Relaxed structures: amorphous Fe50Ni25P25

A learned potential made each cell by melting and quenching, and DFT then relaxed it at 0 K.

A cell of the glass, with its volume free (48 Fe, 24 Ni and 24 P atoms), relaxed in r2SCAN:
96
Lattice="10.3515 0 0 0 10.3515 0 0 0 10.3515" pbc="T T T"
Ni 8.764 8.508 0.022
Fe 6.604 6.698 0.185
P 3.201 4.138 0.265
P 9.714 2.406 0.684
Fe 4.164 6.261 0.726
Fe 2.51 7.901 0.926
Fe 4.344 0.169 0.98
Ni 8.62 0.519 0.962
P 0.505 6.51 1.098
Ni 0.598 9.659 1.116
P 7.782 5.069 1.205
P 2.213 0.844 1.266
Fe 1.579 2.945 1.314
Ni 5.708 4.463 1.314
Fe 7.687 2.824 1.503
Ni 9.899 4.467 1.643
Fe 6.808 8.893 1.603
P 6.342 1.042 1.749
Fe 3.994 2.433 2.009
Fe 8.767 6.866 2.016
Fe 2.239 5.271 2.128
P 4.603 8.401 2.147
P 9.12 9.106 2.2
Fe 2.637 9.515 2.694
Ni 10.043 1.997 2.781
Ni 5.889 6.632 2.763
P 4.362 4.971 2.926
Fe 0.872 7.665 2.971
Ni 7.896 0.31 3.368
Fe 5.962 2.926 3.442
P 1.347 3.502 3.448
Fe 4.738 0.534 3.52
Fe 7.616 4.929 3.533
Fe 3.19 7.1 3.625
Fe 2.082 1.315 3.707
P 8.172 2.588 3.743
Fe 0.248 9.983 3.765
P 9.753 6.148 3.945
Ni 6.129 8.781 4.009
Fe 8.556 8.175 4.185
Ni 3.473 3.499 4.3
Ni 9.796 4.043 4.344
Ni 1.483 5.478 4.532
P 6.698 6.753 4.862
Fe 5.191 5.168 4.992
Ni 2.725 9.279 5.138
Fe 6.585 1.198 5.263
Fe 9.673 1.741 5.256
Fe 0.465 7.912 5.264
P 5.035 9.74 5.623
Fe 3.733 1.268 5.707
P 5.315 3.048 5.674
Fe 4.695 7.509 5.711
P 1.171 0.329 5.787
Fe 1.64 2.682 5.841
Fe 7.67 3.541 5.808
Fe 8.574 6.05 5.848
Fe 9.094 9.926 5.813
Ni 2.395 7.073 6.357
Ni 7.093 8.31 6.372
P 1.79 4.923 6.653
Ni 10.129 3.88 6.754
P 9.295 7.973 6.931
P 8.054 1.41 7.007
Fe 3.687 3.612 7.049
P 4.1 5.843 7.089
Fe 6.312 5.04 7.189
Ni 0.99 9.116 7.441
Fe 6.191 0.05 7.465
Ni 3.817 9.285 7.459
Fe 10.287 1.397 7.599
Fe 2.375 1.092 7.719
P 8.511 4.774 7.823
Fe 0.299 6.244 7.779
Fe 5.924 2.493 7.913
Ni 5.416 7.228 8.169
Fe 8.436 9.743 8.191
Fe 7.924 6.877 8.297
Fe 1.775 3.479 8.481
Fe 2.878 7.33 8.714
P 4.509 0.437 8.951
Fe 4.758 4.668 9.099
Fe 9.901 3.646 9.247
P 6.852 8.562 9.238
Fe 8.095 1.918 9.253
P 10.344 9.845 9.323
Ni 7.244 4.301 9.531
Ni 0.672 7.783 9.647
Fe 2.416 9.72 9.595
Ni 0.872 1.407 9.842
Fe 3.293 2.067 9.79
Ni 1.631 5.498 9.91
Fe 9.27 5.913 9.947
Ni 6.503 0.182 9.99
Fe 4.677 8.516 10.061
Fe 5.603 2.482 10.33

A cell of the glass, with its volume free (48 Fe, 24 Ni and 24 P atoms), relaxed in r2SCAN:
96
Lattice="10.3566 0 0 0 10.3566 0 0 0 10.3566" pbc="T T T"
Fe 7.893 9.464 0.013
Fe 6.408 3.558 0.226
P 6.189 7.45 0.554
Fe 1.774 0.668 0.705
Fe 7.611 5.615 0.67
Fe 2.413 3.434 1.022
Ni 4.093 7.411 0.996
Fe 4.007 10.062 1.118
Fe 0.251 4.772 1.37
Fe 6.483 1.241 1.456
Ni 9.196 0.867 1.604
Ni 10.284 8.924 1.648
Ni 8.015 7.716 1.744
P 2.212 8.812 1.711
Fe 8.669 3.413 1.801
Fe 4.217 4.888 1.798
Fe 6.044 9.279 1.844
Fe 1.851 6.616 1.898
P 3.377 1.66 2.012
P 9.901 6.779 2.192
P 6.504 4.398 2.335
Ni 0.83 2.31 2.565
Ni 5.868 6.623 2.712
P 8.2 9.629 2.736
P 1.65 4.359 3.147
Ni 8.368 5.498 3.195
Fe 3.979 8.296 3.206
Fe 2.19 0.194 3.326
Fe 4.78 0.312 3.57
P 9.238 2.003 3.579
Fe 3.379 3.022 3.728
Fe 3.251 6.025 3.741
Fe 1.25 8.352 3.827
Ni 7.431 3.226 3.946
Ni 9.001 7.872 4.034
Ni 9.913 10.32 3.988
Ni 7.251 0.766 4.066
Ni 0.565 6.072 4.088
Ni 6.638 8.699 4.09
Ni 5.47 4.773 4.347
Ni 10.017 3.869 4.366
P 5.449 2.311 4.468
P 7.001 6.555 4.618
Fe 1.106 1.835 5.008
P 3.379 9.295 5.038
Fe 4.891 7.508 5.426
Fe 3.496 1.107 5.53
Ni 1.917 4.378 5.497
Fe 2.288 7.269 5.742
Fe 8.898 2.005 5.836
Fe 8.076 4.826 5.809
Fe 1.294 9.728 5.841
P 3.811 5.555 5.937
Fe 5.69 9.888 5.921
Fe 8.6 9.816 6.017
Fe 4.251 3.425 6.073
P 0.027 5.365 6.128
Fe 10.163 7.651 6.08
Ni 6.56 3.068 6.206
Ni 7.519 7.639 6.402
P 2.39 2.569 6.829
P 0.19 0.93 6.895
Fe 5.895 5.567 6.864
P 7.138 1.171 7.04
Fe 3.578 9.3 7.301
Fe 0.181 3.357 7.365
Fe 4.781 1.19 7.621
P 5.592 7.892 7.585
P 1.431 8.237 7.689
Ni 8.964 5.965 7.76
Fe 3.516 6.923 7.908
Fe 3.101 4.541 7.958
Fe 7.081 9.541 8.013
Fe 8.114 3.045 8.126
Ni 5.489 3.464 8.315
Fe 1.025 6.087 8.28
Fe 9.427 8.534 8.267
Fe 9.009 0.794 8.454
Fe 1.214 10.236 8.54
P 7.172 5.023 8.73
Ni 7.303 7.287 9.016
Fe 2.345 2.339 9.056
P 3.337 0.136 9.232
Fe 6.564 1.175 9.36
P 1.062 4.154 9.533
Fe 5.161 5.906 9.474
Ni 5.115 8.895 9.517
Fe 9.19 4.449 9.736
Fe 2.437 8.193 9.78
P 4.153 3.967 9.975
Fe 2.619 5.76 10.172
Ni 9.649 6.916 10.246
P 10.178 10.138 10.161
Fe 4.437 1.805 10.346
Ni 0.107 2.303 10.345
P 8.287 2.174 10.35

A cell of the glass, with its volume free (48 Fe, 24 Ni and 24 P atoms), relaxed in r2SCAN:
96
Lattice="10.3501 0 0 0 10.3501 0 0 0 10.3501" pbc="T T T"
P 4.199 7.288 0.127
Fe 3.723 9.668 0.143
Fe 1.527 1.177 0.33
Fe 1.902 7.065 0.309
P 5.861 0.021 0.424
Ni 1.896 4.431 0.741
Ni 7.628 8.946 0.699
P 8.067 2.856 0.771
P 7.992 6.735 0.756
Fe 3.495 2.339 1.101
Fe 6.778 4.671 1.182
Fe 9.982 5.502 1.216
Ni 9.764 1.649 1.385
Fe 4.209 5.324 1.409
Fe 1.229 9.306 1.532
Ni 5.991 7.195 1.577
Fe 6.223 1.911 1.821
P 9.161 9.974 1.764
P 0.539 3.381 2.127
Fe 9.736 7.72 2.162
Ni 3.525 7.968 2.196
P 3.23 10.332 2.191
P 2.08 6.036 2.344
Fe 5.456 9.723 2.502
P 4.838 3.534 2.638
Ni 8.775 3.684 2.684
Fe 1.552 1.448 2.831
Fe 8.086 6.098 3.029
Ni 2.589 3.878 3.082
Ni 8.473 1.184 3.437
Fe 5.773 5.389 3.485
Fe 7.687 8.809 3.453
Fe 4.066 1.566 3.613
Ni 0.239 5.545 3.602
P 5.285 7.733 3.628
Ni 10.295 9.918 3.569
Fe 1.393 7.744 3.684
P 6.448 0.736 3.912
Fe 6.645 3.045 4.048
Fe 3.548 6.178 4.15
Ni 2.356 9.916 4.235
Ni 0.218 3.193 4.369
Fe 9.423 7.48 4.77
P 2.231 2.407 4.882
Fe 8.44 4.719 4.969
Fe 4.29 3.639 5.061
Fe 6.765 6.888 5.098
P 8.935 2.108 5.339
Fe 2.124 4.725 5.392
P 0.606 9.144 5.443
Fe 6.16 9.367 5.378
Ni 8.705 9.991 5.537
P 3.938 0.051 5.627
Ni 0.566 1.028 5.649
P 6.141 4.762 5.641
Fe 3.992 8.12 5.611
Ni 5.496 1.511 5.788
P 0.07 5.342 5.877
Fe 1.799 7.158 6.049
Fe 7.316 3.075 6.521
P 8.034 8.068 6.541
Fe 4.299 5.942 6.745
Ni 3.197 1.786 6.91
Fe 0.91 3.071 6.984
Fe 2.256 9.588 6.969
P 3.085 4.066 7.286
Fe 5.846 7.741 7.308
Fe 7.276 5.669 7.38
Ni 9.66 6.717 7.41
Fe 9.225 4.122 7.522
Fe 8.873 1.384 7.557
Fe 5.219 3.65 7.646
Fe 10.004 9.242 7.565
Fe 4.746 9.985 7.746
P 6.435 1.455 7.804
Fe 1.441 5.393 7.844
Ni 7.36 9.799 7.753
Ni 0.87 1.013 8.193
Fe 3.491 7.777 8.294
P 1.131 7.5 8.419
P 2.94 0.617 8.864
Fe 7.886 7.732 8.861
Fe 2.408 2.927 9.147
Fe 7.128 3.494 9.117
Ni 3.508 5.338 9.279
Fe 5.947 6.005 9.343
Ni 1.51 9.318 9.419
Fe 4.925 1.706 9.46
Ni 9.696 2.558 9.464
P 0.417 4.442 9.512
Fe 8.654 5.371 9.48
Ni 5.736 8.527 9.554
Fe 9.618 10.246 9.749
Fe 7.583 1.076 9.835
P 4.937 3.863 10.053
Ni 9.939 7.732 10.055

A cell of the glass, with its volume free (48 Fe, 24 Ni and 24 P atoms), relaxed in r2SCAN:
96
Lattice="10.3384 0 0 0 10.3384 0 0 0 10.3384" pbc="T T T"
Fe 0.898 2.623 0.008
P 9.412 1.387 0.055
P 10.287 4.57 0.388
Ni 0.784 10.244 0.432
Fe 3.48 0.369 0.471
Fe 5.167 2.123 0.638
Fe 2.346 4.989 0.628
Fe 6.714 8.032 0.552
Ni 4.046 8.174 0.795
Ni 7.382 1.426 0.859
Fe 8.296 5.874 1.113
P 2.87 2.543 1.171
Fe 5.487 6.092 1.308
Fe 1.575 7.779 1.315
Fe 6.835 3.889 1.356
Fe 9.511 8.05 1.625
Fe 5.474 9.952 1.831
Ni 9.377 0.48 1.992
Fe 9.441 3.017 1.987
P 7.659 9.527 1.989
Fe 4.362 4.092 2.111
Ni 0.346 5.624 2.292
Ni 1.453 1.369 2.469
Fe 3.112 6.355 2.571
P 0.713 9.591 2.623
Fe 3.05 9.49 2.722
P 4.954 7.772 2.843
Fe 4.282 1.371 2.892
Fe 2.139 3.777 2.958
P 8.561 4.958 3.096
Fe 7.247 7.428 3.107
Fe 7.061 1.113 3.152
Fe 6.175 5.263 3.466
P 5.75 3.003 3.603
Fe 9.001 9.248 3.849
Fe 1.029 7.696 3.897
Ni 9.325 1.36 4.215
Fe 0.031 3.661 4.158
P 1.653 5.574 4.222
Ni 7.836 3.248 4.266
Fe 5.679 9.484 4.41
P 1.909 2.01 4.526
P 9.237 7.215 4.532
Fe 3.361 7.961 4.539
Ni 1.135 10.227 4.722
Ni 3.877 2.911 4.816
Ni 3.809 5.345 4.798
Fe 3.685 0.29 5.049
Fe 8.005 5.579 5.211
Fe 5.613 6.959 5.159
P 7.685 0.118 5.311
Ni 5.914 1.597 5.339
Fe 5.971 4.268 5.75
Ni 0.074 5.719 5.824
Fe 7.672 8.192 5.854
Fe 1.888 4.036 5.969
Ni 0.421 1.985 6.124
P 9.284 3.761 6.094
Fe 2.36 6.748 6.32
Fe 0.09 8.186 6.258
P 4.578 8.642 6.398
Ni 8.193 1.851 6.478
Ni 2.449 9.188 6.629
P 4.006 4.074 6.817
Ni 3.105 1.937 6.922
P 0.518 10.243 6.932
P 6.817 6.155 6.984
Fe 6.111 10.279 7.138
Fe 4.544 6.291 7.324
Ni 5.416 2.541 7.647
Fe 7.666 4.016 7.597
Fe 8.522 9.717 7.576
Fe 8.892 6.711 7.69
P 0.835 6.544 7.88
P 1.383 2.684 8.081
Fe 10.103 4.468 8.216
Ni 9.955 1.377 8.339
Fe 2.305 4.741 8.31
Fe 6.672 8.178 8.337
Ni 2.031 0.401 8.563
P 4.32 0.841 8.561
Fe 4.198 8.928 8.584
Ni 7.466 1.477 8.729
Fe 0.204 8.719 8.806
Ni 3.245 2.605 9.35
Fe 6.98 5.704 9.338
Ni 2.758 6.912 9.28
P 6.438 3.358 9.427
P 4.979 6.968 9.557
Fe 4.551 4.673 9.828
P 8.606 7.487 9.76
Ni 5.935 10.228 9.774
P 2.311 8.963 9.87
Fe 8.605 3.437 9.953
Fe 0.303 6.536 10.022
Fe 8.386 9.727 10.017
